Relaxed structures from a DFT study of interstitial Cu at the antiphase boundary on (110) in GaSb (F-43m)

They can include metastable forms, forms that only their symmetry keeps from distorting, and reference structures, such as a clean host or a free molecule. Many lattices were held, and may come from another functional. Learned potentials proposed many of the starting structures, and made any amorphous part.

A periodic cell with the fault and a point defect at one site (1 Cu, 64 Ga and 64 Sb atoms, charge +1), relaxed in r2SCAN:
129
Lattice="8.673 -6.1327 0 8.673 6.1327 0 0 0 34.7238" pbc="T T T"
Ga 6.515 -3.017 1.049
Ga 10.85 -3.016 1.045
Sb 13.018 -1.487 1.048
Ga 6.513 3.118 1.047
Sb 4.347 -1.485 1.053
Sb 8.682 -1.486 1.051
Ga 10.852 3.117 1.051
Sb 8.682 4.645 1.059
Ga 8.681 -6.084 3.221
Sb 6.514 -4.556 3.219
Sb 10.852 -4.56 3.215
Ga 4.352 0.045 3.215
Ga 13.019 0.046 3.207
Ga 8.68 0.051 3.207
Sb 6.515 1.584 3.219
Sb 10.852 1.577 3.22
Ga 10.83 -2.947 5.313
Ga 6.513 -3 5.36
Sb 4.352 -1.469 5.397
Sb 13.024 -1.465 5.393
Sb 8.662 -1.45 5.397
Ga 6.51 3.13 5.372
Ga 10.875 3.119 5.375
Sb 8.699 4.637 5.394
Sb 2.215 1.507 7.427
Sb 6.519 1.499 7.481
Sb 10.847 1.493 7.488
Sb 15.169 1.509 7.483
Ga 13.007 -0.057 7.648
Ga 8.64 6.06 7.618
Ga 4.368 -0.075 7.666
Ga 8.68 -0.056 7.667
Ga 8.658 -1.464 9.645
Ga 13.071 -1.436 9.645
Ga 4.346 -1.476 9.652
Cu 1.082 0.709 9.732
Ga 8.674 4.574 9.651
Sb 6.512 -3.042 9.834
Sb 10.861 -2.987 9.828
Sb 6.501 3.079 9.835
Sb 10.868 3.077 9.836
Sb 4.353 -0.078 11.924
Sb 8.675 -0.077 11.922
Sb 13.007 -0.075 11.931
Ga 10.838 1.448 11.951
Ga 2.191 1.453 11.985
Ga 6.521 1.456 11.964
Ga 15.157 1.476 11.954
Sb 8.628 6.029 11.988
Sb 6.508 -3.119 14.111
Sb 10.833 -3.11 14.11
Ga 4.349 -1.579 14.118
Ga 8.664 -1.576 14.11
Ga 13.015 -1.588 14.111
Sb 6.505 3.006 14.111
Sb 10.877 2.989 14.108
Ga 8.707 4.484 14.184
Sb 4.343 -0.057 16.282
Sb 8.679 -0.057 16.279
Sb 13.015 -0.068 16.281
Ga 2.178 1.473 16.279
Ga 6.51 1.473 16.287
Ga 10.852 1.466 16.29
Ga 15.177 1.472 16.279
Sb 8.68 6.081 16.29
Sb 6.511 -3.127 18.44
Sb 10.848 -3.123 18.439
Ga 8.678 -1.595 18.448
Sb 6.512 3.007 18.446
Sb 10.849 3.008 18.444
Ga 4.343 -1.595 18.452
Ga 13.018 -1.597 18.455
Ga 8.68 4.537 18.457
Sb 4.344 -0.056 20.611
Sb 8.68 -0.058 20.61
Sb 13.017 -0.056 20.612
Ga 2.176 1.475 20.61
Ga 6.513 1.473 20.615
Ga 10.848 1.474 20.614
Ga 15.185 1.475 20.613
Sb 8.68 6.078 20.614
Sb 6.512 -3.14 22.784
Sb 10.849 -3.141 22.782
Ga 4.343 -1.616 22.764
Ga 8.681 -1.616 22.763
Ga 13.017 -1.616 22.764
Sb 6.512 2.992 22.785
Sb 10.848 2.992 22.785
Ga 8.68 4.517 22.765
Sb 8.68 -6.104 24.864
Sb 4.344 0.028 24.862
Sb 8.681 0.028 24.862
Sb 13.017 0.028 24.862
Ga 6.512 -4.555 25.047
Ga 10.849 -4.555 25.046
Ga 6.512 1.578 25.048
Ga 10.849 1.578 25.048
Ga 6.513 -3.123 27.012
Ga 10.85 -3.123 27.011
Ga 6.513 3.01 27.012
Ga 10.849 3.01 27.013
Sb 4.344 -1.574 27.197
Sb 8.681 -1.574 27.196
Sb 13.018 -1.573 27.196
Sb 8.681 4.559 27.198
Ga 8.682 -6.062 29.298
Sb 6.513 -4.537 29.274
Sb 10.85 -4.538 29.273
Ga 4.346 0.071 29.296
Ga 8.682 0.071 29.295
Ga 13.018 0.071 29.296
Sb 6.514 1.595 29.274
Sb 10.85 1.596 29.275
Ga 6.514 -3.02 31.445
Ga 10.85 -3.02 31.444
Sb 4.345 -1.489 31.447
Sb 8.682 -1.489 31.445
Sb 13.018 -1.489 31.446
Ga 6.513 3.113 31.445
Ga 10.85 3.114 31.446
Sb 8.681 4.644 31.45
Ga 8.681 -6.084 33.612
Sb 6.513 -4.553 33.614
Sb 10.85 -4.555 33.612
Ga 4.347 0.05 33.607
Ga 8.683 0.05 33.605
Ga 13.017 0.051 33.605
Sb 6.515 1.579 33.614
Sb 10.85 1.581 33.615

A periodic cell with the fault and a point defect at one site (1 Cu, 64 Ga and 64 Sb atoms, charge +1), relaxed in r2SCAN:
129
Lattice="8.673 -6.1327 0 8.673 6.1327 0 0 0 34.7238" pbc="T T T"
Ga 6.514 -3.023 1.062
Ga 10.851 -3.023 1.063
Sb 4.346 -1.493 1.061
Sb 8.682 -1.494 1.061
Sb 13.019 -1.494 1.06
Ga 6.514 3.109 1.063
Ga 10.851 3.11 1.062
Sb 8.682 4.639 1.06
Ga 8.682 -6.093 3.223
Sb 6.514 -4.562 3.227
Sb 10.85 -4.562 3.228
Ga 4.345 0.041 3.223
Ga 8.682 0.039 3.225
Ga 13.018 0.04 3.222
Sb 6.514 1.57 3.228
Sb 10.85 1.57 3.228
Ga 6.513 -3 5.371
Ga 10.85 -3.002 5.374
Sb 4.344 -1.477 5.4
Sb 8.682 -1.477 5.403
Sb 13.018 -1.478 5.399
Ga 6.513 3.131 5.372
Ga 10.849 3.132 5.372
Sb 8.681 4.656 5.4
Sb 2.177 1.488 7.48
Sb 6.511 1.489 7.481
Sb 10.851 1.486 7.476
Sb 15.186 1.488 7.477
Ga 4.345 -0.063 7.658
Ga 8.68 -0.059 7.659
Ga 13.019 -0.062 7.654
Ga 8.681 6.072 7.656
Ga 4.338 -1.49 9.627
Ga 8.682 -1.491 9.626
Ga 13.017 -1.487 9.622
Ga 8.683 4.638 9.617
Sb 6.512 -3.037 9.811
Sb 10.849 -3.039 9.813
Sb 6.511 3.094 9.814
Sb 10.847 3.087 9.81
Sb 4.339 -0.068 11.893
Sb 8.667 -0.056 11.887
Sb 13.01 -0.072 11.895
Ga 15.215 1.397 11.858
Ga 2.179 1.465 11.914
Ga 6.497 1.468 11.921
Ga 10.848 1.461 11.918
Sb 8.71 6.036 11.898
Sb 6.461 -3.131 14.021
Ga 8.704 -1.563 14.047
Sb 10.855 -3.12 14.081
Ga 4.311 -1.554 14.079
Ga 13.018 -1.576 14.068
Sb 6.504 3.02 14.078
Sb 10.837 3.018 14.073
Ga 8.669 4.55 14.088
Cu 7.64 -2.38 16.265
Sb 4.338 -0.051 16.263
Sb 13.017 -0.076 16.263
Sb 8.692 0.035 16.266
Ga 15.177 1.438 16.259
Ga 2.174 1.494 16.259
Ga 6.476 1.516 16.26
Ga 10.925 1.528 16.259
Sb 8.692 6.074 16.263
Sb 10.854 -3.121 18.437
Ga 4.311 -1.556 18.446
Sb 6.504 3.019 18.44
Sb 10.837 3.017 18.444
Ga 8.669 4.548 18.436
Sb 6.462 -3.131 18.5
Ga 8.705 -1.564 18.482
Ga 13.019 -1.579 18.457
Sb 13.01 -0.053 20.619
Sb 4.338 -0.046 20.62
Sb 8.667 -0.033 20.628
Ga 2.178 1.493 20.622
Ga 6.496 1.496 20.615
Ga 10.849 1.489 20.617
Sb 8.71 6.057 20.615
Ga 15.214 1.421 20.681
Sb 6.511 -3.132 22.799
Sb 10.848 -3.138 22.796
Ga 4.336 -1.613 22.771
Ga 8.683 -1.612 22.775
Ga 13.015 -1.612 22.779
Sb 6.51 2.995 22.795
Sb 10.848 2.987 22.797
Ga 8.682 4.513 22.782
Sb 8.682 -6.107 24.873
Sb 4.345 0.024 24.871
Sb 8.68 0.029 24.872
Sb 13.018 0.026 24.876
Ga 6.513 -4.557 25.064
Ga 10.85 -4.557 25.062
Ga 6.511 1.577 25.061
Ga 10.851 1.574 25.066
Ga 6.513 -3.125 27.029
Ga 10.851 -3.128 27.028
Ga 6.513 3.004 27.028
Ga 10.85 3.006 27.029
Sb 4.345 -1.577 27.207
Sb 8.683 -1.578 27.205
Sb 13.019 -1.579 27.209
Sb 8.681 4.555 27.207
Ga 8.683 -6.068 29.311
Sb 6.515 -4.544 29.285
Sb 10.851 -4.543 29.285
Ga 4.347 0.066 29.311
Ga 8.684 0.065 29.311
Ga 13.019 0.065 29.312
Sb 6.515 1.589 29.285
Sb 10.851 1.59 29.285
Ga 6.514 -3.026 31.46
Ga 10.851 -3.027 31.461
Sb 4.346 -1.496 31.457
Sb 8.683 -1.496 31.456
Sb 13.019 -1.496 31.457
Ga 6.514 3.106 31.46
Ga 10.851 3.106 31.461
Sb 8.682 4.637 31.457
Ga 8.682 -6.09 33.62
Sb 6.514 -4.56 33.624
Sb 10.851 -4.56 33.624
Ga 4.346 0.043 33.62
Ga 8.683 0.043 33.621
Ga 13.019 0.043 33.62
Sb 6.514 1.572 33.624
Sb 10.851 1.573 33.624

A periodic cell with the fault and a point defect at one site (1 Cu, 64 Ga and 64 Sb atoms, charge +1), relaxed in r2SCAN:
129
Lattice="8.673 -6.1327 0 8.673 6.1327 0 0 0 34.7238" pbc="T T T"
Ga 6.556 -3.067 1.071
Ga 10.839 -3.01 1.072
Sb 4.364 -1.501 1.065
Sb 8.671 -1.477 1.066
Sb 13.004 -1.473 1.066
Cu 2.119 0.044 1.075
Ga 6.427 3.05 1.071
Ga 10.838 3.092 1.069
Sb 8.623 4.609 1.065
Ga 8.684 0.042 3.244
Ga 13.004 0.043 3.246
Ga 8.665 -6.099 3.254
Sb 6.502 -4.554 3.254
Sb 10.845 -4.525 3.284
Ga 4.347 0.036 3.263
Sb 6.512 1.575 3.26
Sb 10.843 1.587 3.255
Ga 6.504 -2.995 5.411
Sb 4.331 -1.474 5.435
Sb 8.661 -1.453 5.429
Sb 13.022 -1.455 5.429
Ga 6.509 3.14 5.412
Ga 10.842 3.13 5.417
Sb 8.682 4.662 5.432
Ga 10.84 -2.948 5.484
Sb 2.17 1.492 7.527
Sb 6.508 1.507 7.514
Sb 10.843 1.5 7.518
Sb 15.178 1.506 7.513
Ga 4.346 -0.051 7.701
Ga 8.672 -0.047 7.707
Ga 13.012 -0.048 7.707
Ga 8.666 6.081 7.7
Ga 4.339 -1.477 9.671
Ga 8.673 -1.477 9.672
Ga 13.012 -1.477 9.673
Ga 8.673 4.655 9.669
Sb 6.506 -3.027 9.85
Sb 10.843 3.108 9.849
Sb 10.842 -3.024 9.853
Sb 6.506 3.106 9.85
Sb 4.337 -0.062 11.927
Sb 8.674 -0.061 11.928
Sb 13.01 -0.061 11.929
Sb 8.674 6.071 11.926
Ga 2.169 1.462 11.957
Ga 6.506 1.462 11.955
Ga 10.842 1.463 11.955
Ga 15.179 1.462 11.955
Sb 6.505 -3.111 14.1
Sb 10.842 -3.11 14.102
Ga 4.337 -1.581 14.104
Ga 8.673 -1.58 14.104
Ga 13.01 -1.58 14.104
Sb 6.505 3.022 14.1
Sb 10.842 3.022 14.1
Ga 8.673 4.552 14.103
Sb 4.337 -0.048 16.268
Sb 8.673 -0.048 16.267
Sb 13.01 -0.048 16.268
Ga 2.168 1.481 16.265
Ga 6.505 1.482 16.265
Ga 10.841 1.482 16.265
Ga 15.178 1.482 16.265
Sb 8.673 6.084 16.267
Sb 6.505 -3.115 18.428
Sb 10.841 -3.114 18.428
Ga 4.336 -1.585 18.432
Ga 8.673 -1.585 18.431
Ga 13.009 -1.585 18.432
Sb 6.505 3.018 18.427
Sb 10.841 3.018 18.427
Ga 8.673 4.548 18.431
Sb 4.337 -0.045 20.595
Sb 8.673 -0.046 20.595
Sb 13.009 -0.045 20.595
Ga 2.168 1.485 20.592
Ga 6.505 1.485 20.592
Ga 10.841 1.485 20.592
Ga 15.178 1.485 20.592
Sb 8.673 6.087 20.595
Ga 4.336 -1.606 22.742
Ga 8.673 -1.605 22.741
Ga 13.009 -1.606 22.741
Ga 8.673 4.528 22.742
Sb 6.505 -3.13 22.767
Sb 10.841 -3.129 22.767
Sb 6.505 3.003 22.767
Sb 10.841 3.003 22.766
Sb 8.672 -6.094 24.847
Sb 4.337 0.038 24.846
Sb 8.674 0.039 24.845
Sb 13.009 0.039 24.845
Ga 6.505 -4.545 25.025
Ga 10.841 -4.547 25.024
Ga 6.505 1.588 25.025
Ga 10.841 1.589 25.024
Ga 6.505 -3.116 26.99
Ga 10.842 -3.112 26.987
Ga 6.505 3.017 26.99
Ga 10.842 3.019 26.99
Sb 4.338 -1.564 27.18
Sb 8.672 -1.565 27.179
Sb 13.011 -1.564 27.179
Sb 8.673 4.567 27.181
Sb 10.842 -4.545 29.247
Ga 8.666 -6.061 29.282
Sb 6.505 -4.529 29.26
Ga 4.345 0.072 29.281
Ga 8.672 0.077 29.275
Ga 13.011 0.076 29.276
Sb 6.506 1.605 29.259
Sb 10.842 1.598 29.254
Ga 6.504 -3.023 31.435
Ga 10.839 -2.977 31.367
Sb 4.331 -1.496 31.433
Sb 8.661 -1.475 31.44
Sb 13.021 -1.477 31.44
Ga 6.508 3.112 31.434
Ga 10.841 3.102 31.428
Sb 8.681 4.64 31.436
Ga 8.663 -6.098 33.603
Sb 6.501 -4.553 33.611
Sb 10.845 -4.528 33.586
Ga 4.349 0.037 33.594
Ga 8.683 0.044 33.613
Ga 13.005 0.045 33.61
Sb 6.512 1.577 33.606
Sb 10.843 1.587 33.608

A periodic cell with the fault and a point defect at one site (1 Cu, 64 Ga and 64 Sb atoms, charge +1), relaxed in r2SCAN:
129
Lattice="8.673 -6.1327 0 8.673 6.1327 0 0 0 34.7238" pbc="T T T"
Ga 6.51 -3.023 1.079
Ga 10.848 -3.025 1.075
Sb 4.342 -1.494 1.074
Sb 8.68 -1.496 1.074
Sb 13.016 -1.495 1.074
Ga 6.511 3.108 1.081
Ga 10.847 3.108 1.081
Sb 8.679 4.638 1.076
Ga 8.679 -6.092 3.242
Sb 6.511 -4.562 3.242
Sb 10.848 -4.562 3.239
Ga 4.343 0.041 3.24
Ga 8.68 0.04 3.24
Ga 13.016 0.04 3.24
Sb 6.512 1.57 3.242
Sb 10.848 1.571 3.243
Ga 6.512 -3 5.39
Ga 10.848 -3 5.388
Sb 4.343 -1.476 5.414
Sb 8.68 -1.476 5.414
Sb 13.017 -1.476 5.414
Ga 6.512 3.132 5.39
Ga 10.848 3.133 5.391
Sb 8.68 4.657 5.416
Sb 2.176 1.49 7.491
Sb 6.512 1.49 7.492
Sb 10.849 1.49 7.493
Sb 15.185 1.491 7.493
Ga 4.344 -0.059 7.674
Ga 8.681 -0.059 7.674
Ga 13.017 -0.059 7.673
Ga 8.68 6.074 7.676
Ga 4.344 -1.489 9.64
Ga 8.681 -1.489 9.639
Ga 13.017 -1.489 9.639
Ga 8.681 4.644 9.642
Sb 6.513 -3.038 9.827
Sb 10.85 -3.039 9.825
Sb 6.512 3.094 9.826
Sb 10.849 3.094 9.826
Sb 4.345 -0.073 11.905
Sb 8.682 -0.073 11.904
Sb 13.017 -0.071 11.903
Ga 2.177 1.452 11.923
Ga 6.514 1.451 11.923
Ga 10.849 1.453 11.925
Ga 15.186 1.452 11.925
Sb 8.681 6.06 11.907
Sb 6.515 -3.12 14.08
Sb 10.85 -3.117 14.074
Ga 4.347 -1.587 14.076
Ga 8.68 -1.587 14.075
Ga 13.02 -1.588 14.072
Sb 6.514 3.014 14.075
Sb 10.851 3.016 14.079
Ga 8.682 4.545 14.079
Sb 4.35 -0.05 16.247
Sb 13.02 -0.055 16.243
Sb 8.681 -0.05 16.245
Ga 2.181 1.474 16.228
Ga 6.516 1.485 16.237
Ga 10.852 1.473 16.233
Ga 15.184 1.48 16.243
Sb 8.683 6.083 16.254
Sb 6.512 -3.114 18.411
Sb 10.843 -3.093 18.381
Ga 4.349 -1.578 18.408
Ga 8.668 -1.57 18.413
Ga 13.025 -1.572 18.412
Sb 6.514 3.022 18.412
Sb 10.878 2.992 18.417
Ga 8.717 4.503 18.381
Ga 2.218 1.529 20.532
Sb 4.354 -0.051 20.589
Sb 8.678 -0.042 20.586
Sb 13.013 -0.046 20.59
Ga 6.517 1.491 20.568
Ga 10.845 1.488 20.597
Ga 15.163 1.512 20.589
Sb 8.653 6.086 20.565
Ga 8.635 -1.569 22.75
Sb 6.504 -3.135 22.777
Sb 10.859 -3.028 22.755
Ga 4.342 -1.595 22.754
Ga 13.102 -1.567 22.758
Cu 1.329 0.631 22.772
Sb 6.516 2.964 22.774
Sb 10.857 2.991 22.784
Ga 8.669 4.49 22.773
Sb 4.338 0.027 24.868
Sb 8.664 0.034 24.871
Sb 12.997 0.03 24.878
Sb 17.253 0.005 24.93
Ga 6.451 -4.502 25.064
Ga 10.83 -4.549 25.054
Ga 6.506 1.591 25.069
Ga 10.831 1.582 25.054
Ga 10.824 -3.117 27.029
Ga 6.507 3.001 27.043
Ga 10.871 2.98 27.039
Ga 6.502 -3.114 27.052
Sb 4.336 -1.566 27.216
Sb 8.668 -1.565 27.208
Sb 13.01 -1.583 27.207
Sb 8.7 4.517 27.261
Ga 8.679 -6.066 29.336
Sb 6.505 -4.55 29.292
Sb 10.845 -4.541 29.282
Ga 4.339 0.066 29.328
Ga 8.68 0.063 29.327
Ga 13.011 0.051 29.325
Sb 6.51 1.587 29.299
Sb 10.85 1.584 29.303
Ga 6.509 -3.032 31.473
Ga 10.846 -3.026 31.467
Sb 4.343 -1.497 31.468
Sb 8.677 -1.499 31.467
Sb 13.017 -1.5 31.471
Ga 6.512 3.102 31.479
Ga 10.849 3.105 31.48
Sb 8.679 4.634 31.475
Ga 8.679 -6.09 33.642
Sb 6.51 -4.561 33.637
Sb 10.847 -4.561 33.629
Ga 4.343 0.042 33.637
Ga 8.679 0.039 33.637
Ga 13.016 0.041 33.638
Sb 6.512 1.57 33.639
Sb 10.847 1.57 33.638

A periodic cell with the fault and a point defect at one site (1 Cu, 64 Ga and 64 Sb atoms, charge +1), relaxed in r2SCAN:
129
Lattice="8.673 -6.1327 0 8.673 6.1327 0 0 0 34.7238" pbc="T T T"
Ga 6.491 -3.03 1.044
Ga 10.854 -3.029 1.038
Sb 8.674 -1.469 1.02
Sb 13.017 -1.488 1.049
Sb 8.673 4.647 1.045
Sb 4.328 -1.486 1.054
Ga 6.512 3.106 1.06
Ga 10.834 3.107 1.058
Ga 8.668 -6.117 3.229
Sb 10.853 -4.564 3.233
Ga 4.376 0.007 3.236
Ga 8.669 0.043 3.239
Ga 12.944 -0.006 3.236
Sb 6.503 1.582 3.237
Sb 10.833 1.585 3.237
Sb 15.144 1.55 3.232
Cu 8.622 -2.934 3.305
Ga 6.5 -3.001 5.408
Ga 10.847 -3 5.416
Sb 4.332 -1.468 5.425
Sb 13.015 -1.47 5.43
Ga 6.514 3.135 5.395
Ga 10.834 3.136 5.397
Sb 8.674 4.672 5.429
Sb 8.676 -1.424 5.487
Sb 2.161 1.49 7.51
Sb 6.492 1.518 7.512
Sb 10.853 1.516 7.511
Sb 15.187 1.492 7.506
Ga 4.338 -0.055 7.699
Ga 13.01 -0.052 7.7
Ga 8.673 6.069 7.705
Ga 8.671 0.01 7.804
Ga 4.338 -1.471 9.674
Ga 8.674 -1.506 9.701
Ga 13.012 -1.47 9.674
Ga 8.674 4.652 9.678
Sb 6.498 -3.036 9.844
Sb 10.852 -3.035 9.844
Sb 6.503 3.108 9.856
Sb 10.846 3.108 9.855
Sb 4.339 -0.063 11.933
Sb 8.675 -0.061 11.938
Sb 13.01 -0.063 11.933
Sb 8.675 6.071 11.931
Ga 2.171 1.461 11.959
Ga 6.505 1.462 11.961
Ga 10.845 1.463 11.961
Ga 15.179 1.46 11.958
Sb 6.507 -3.111 14.102
Sb 10.844 -3.111 14.102
Ga 4.339 -1.581 14.111
Ga 8.675 -1.581 14.114
Ga 13.012 -1.58 14.111
Sb 6.508 3.023 14.105
Sb 10.843 3.023 14.105
Ga 8.675 4.554 14.11
Sb 4.339 -0.047 16.272
Sb 8.675 -0.046 16.274
Sb 13.012 -0.047 16.272
Ga 2.17 1.483 16.27
Ga 6.507 1.483 16.271
Ga 10.843 1.483 16.271
Ga 15.18 1.483 16.269
Sb 8.675 6.086 16.272
Sb 6.506 -3.114 18.432
Sb 10.843 -3.114 18.432
Ga 4.338 -1.584 18.437
Ga 8.675 -1.584 18.438
Ga 13.011 -1.584 18.437
Sb 6.507 3.019 18.433
Sb 10.843 3.019 18.433
Ga 8.675 4.549 18.436
Sb 4.338 -0.045 20.6
Sb 8.674 -0.045 20.6
Sb 13.011 -0.045 20.6
Ga 2.169 1.485 20.597
Ga 6.506 1.485 20.598
Ga 10.842 1.485 20.598
Ga 15.179 1.485 20.597
Sb 8.674 6.088 20.599
Ga 4.337 -1.606 22.746
Ga 8.673 -1.607 22.747
Ga 13.01 -1.606 22.746
Ga 8.673 4.527 22.746
Sb 6.505 -3.13 22.771
Sb 10.842 -3.13 22.771
Sb 6.505 3.003 22.772
Sb 10.842 3.003 22.772
Sb 8.673 -6.095 24.849
Sb 4.336 0.037 24.849
Sb 8.673 0.037 24.849
Sb 13.009 0.037 24.849
Ga 6.504 -4.546 25.03
Ga 10.841 -4.547 25.03
Ga 6.505 1.586 25.03
Ga 10.841 1.586 25.03
Ga 6.503 -3.117 26.996
Ga 10.842 -3.117 26.996
Ga 6.504 3.016 26.995
Ga 10.84 3.017 26.995
Sb 4.335 -1.567 27.182
Sb 8.672 -1.568 27.182
Sb 13.009 -1.567 27.182
Sb 8.672 4.566 27.182
Ga 8.672 -6.058 29.28
Sb 6.504 -4.534 29.262
Sb 10.84 -4.534 29.261
Ga 4.335 0.074 29.28
Ga 8.672 0.075 29.278
Ga 13.008 0.075 29.279
Sb 6.503 1.599 29.26
Sb 10.84 1.599 29.26
Ga 6.497 -3.023 31.435
Ga 10.847 -3.023 31.435
Sb 4.334 -1.486 31.435
Sb 8.672 -1.499 31.427
Sb 13.009 -1.485 31.434
Ga 6.502 3.114 31.429
Ga 10.841 3.113 31.43
Sb 8.671 4.642 31.431
Ga 8.669 0.094 33.536
Ga 8.671 -6.096 33.594
Sb 6.509 -4.56 33.605
Sb 10.835 -4.563 33.603
Ga 4.333 0.041 33.599
Ga 13.011 0.043 33.598
Sb 6.488 1.59 33.611
Sb 10.852 1.588 33.611

A periodic cell with the fault and a point defect at one site (1 Cu, 64 Ga and 64 Sb atoms, charge +1), relaxed in r2SCAN:
129
Lattice="8.673 -6.1327 0 8.673 6.1327 0 0 0 34.7238" pbc="T T T"
Ga 10.852 -3.021 1.094
Sb 4.337 -1.477 1.084
Sb 8.709 -1.454 1.082
Sb 13.012 -1.484 1.087
Ga 6.497 3.107 1.087
Ga 10.848 3.117 1.089
Sb 8.666 4.639 1.091
Ga 6.541 -2.951 1.153
Ga 8.683 -6.076 3.257
Sb 6.511 -4.55 3.261
Sb 10.848 -4.546 3.257
Ga 4.343 0.054 3.262
Ga 8.682 0.063 3.266
Ga 13.009 0.056 3.255
Sb 6.51 1.587 3.256
Sb 10.847 1.595 3.259
Ga 6.512 -2.981 5.414
Ga 10.849 -2.982 5.411
Sb 4.344 -1.457 5.434
Sb 8.681 -1.458 5.431
Sb 13.017 -1.455 5.429
Ga 6.51 3.15 5.409
Ga 10.849 3.153 5.414
Sb 8.679 4.674 5.428
Sb 2.177 1.51 7.509
Sb 6.513 1.51 7.509
Sb 10.849 1.509 7.509
Sb 15.185 1.508 7.51
Ga 4.345 -0.039 7.699
Ga 8.68 -0.04 7.697
Ga 13.016 -0.041 7.696
Ga 8.682 6.092 7.694
Ga 4.344 -1.471 9.663
Ga 8.681 -1.471 9.662
Ga 13.018 -1.472 9.662
Ga 8.682 4.662 9.66
Sb 6.513 -3.02 9.843
Sb 10.849 -3.021 9.842
Sb 6.513 3.113 9.842
Sb 10.849 3.112 9.843
Sb 4.346 -0.056 11.921
Sb 8.682 -0.057 11.92
Sb 13.019 -0.056 11.92
Ga 2.178 1.468 11.945
Ga 6.515 1.468 11.945
Ga 10.851 1.467 11.945
Ga 15.187 1.467 11.945
Sb 8.683 6.076 11.92
Sb 6.514 -3.105 14.092
Sb 10.851 -3.104 14.092
Ga 4.346 -1.575 14.094
Ga 8.682 -1.575 14.094
Ga 13.019 -1.575 14.094
Sb 6.514 3.028 14.092
Sb 10.85 3.028 14.092
Ga 8.682 4.558 14.094
Sb 4.346 -0.041 16.259
Sb 8.682 -0.042 16.259
Sb 13.019 -0.041 16.259
Ga 2.178 1.489 16.254
Ga 6.515 1.488 16.254
Ga 10.85 1.488 16.253
Ga 15.188 1.488 16.254
Sb 8.683 6.091 16.259
Sb 6.513 -3.107 18.419
Sb 10.85 -3.107 18.419
Ga 4.345 -1.578 18.42
Ga 8.682 -1.578 18.42
Ga 13.018 -1.577 18.421
Sb 6.514 3.026 18.418
Sb 10.85 3.025 18.418
Ga 8.682 4.555 18.421
Sb 4.346 -0.037 20.585
Sb 8.681 -0.039 20.587
Sb 13.018 -0.038 20.587
Ga 2.178 1.493 20.581
Ga 6.514 1.493 20.58
Ga 10.85 1.491 20.58
Ga 15.187 1.492 20.58
Sb 8.682 6.095 20.588
Ga 4.345 -1.597 22.728
Ga 8.683 -1.598 22.731
Ga 13.019 -1.597 22.731
Ga 8.681 4.533 22.73
Sb 6.514 -3.122 22.758
Sb 10.851 -3.123 22.76
Sb 6.513 3.009 22.759
Sb 10.851 3.012 22.755
Sb 8.685 -6.095 24.842
Sb 4.345 0.044 24.835
Sb 13.012 0.043 24.843
Sb 8.685 0.051 24.833
Ga 6.514 -4.555 25.005
Ga 10.85 -4.54 25.014
Ga 6.513 1.594 25.014
Ga 10.849 1.603 25.012
Ga 6.545 -3.054 26.92
Ga 10.853 -3.121 26.984
Ga 6.496 3.005 26.992
Ga 10.856 3.016 26.989
Sb 4.344 -1.556 27.175
Sb 13.014 -1.564 27.175
Sb 8.709 -1.536 27.179
Sb 8.669 4.551 27.169
Ga 8.715 -6.075 29.244
Sb 6.472 -4.513 29.208
Sb 10.859 -4.522 29.265
Ga 4.35 0.073 29.275
Ga 8.672 0.081 29.295
Ga 12.992 0.052 29.288
Sb 6.507 1.604 29.265
Sb 10.843 1.604 29.258
Sb 8.699 4.565 31.447
Cu 7.62 -5.303 31.45
Ga 6.509 -2.971 31.456
Ga 10.848 -3.029 31.456
Sb 4.347 -1.458 31.453
Sb 8.695 -1.472 31.452
Sb 13.013 -1.483 31.453
Ga 6.48 3.085 31.457
Ga 10.93 3.068 31.457
Sb 10.855 -4.543 33.635
Ga 4.347 0.047 33.646
Ga 12.987 0.025 33.637
Ga 8.67 0.053 33.627
Sb 6.505 1.583 33.637
Sb 10.839 1.583 33.643
Ga 8.706 -6.1 33.666
Sb 6.464 -4.53 33.695
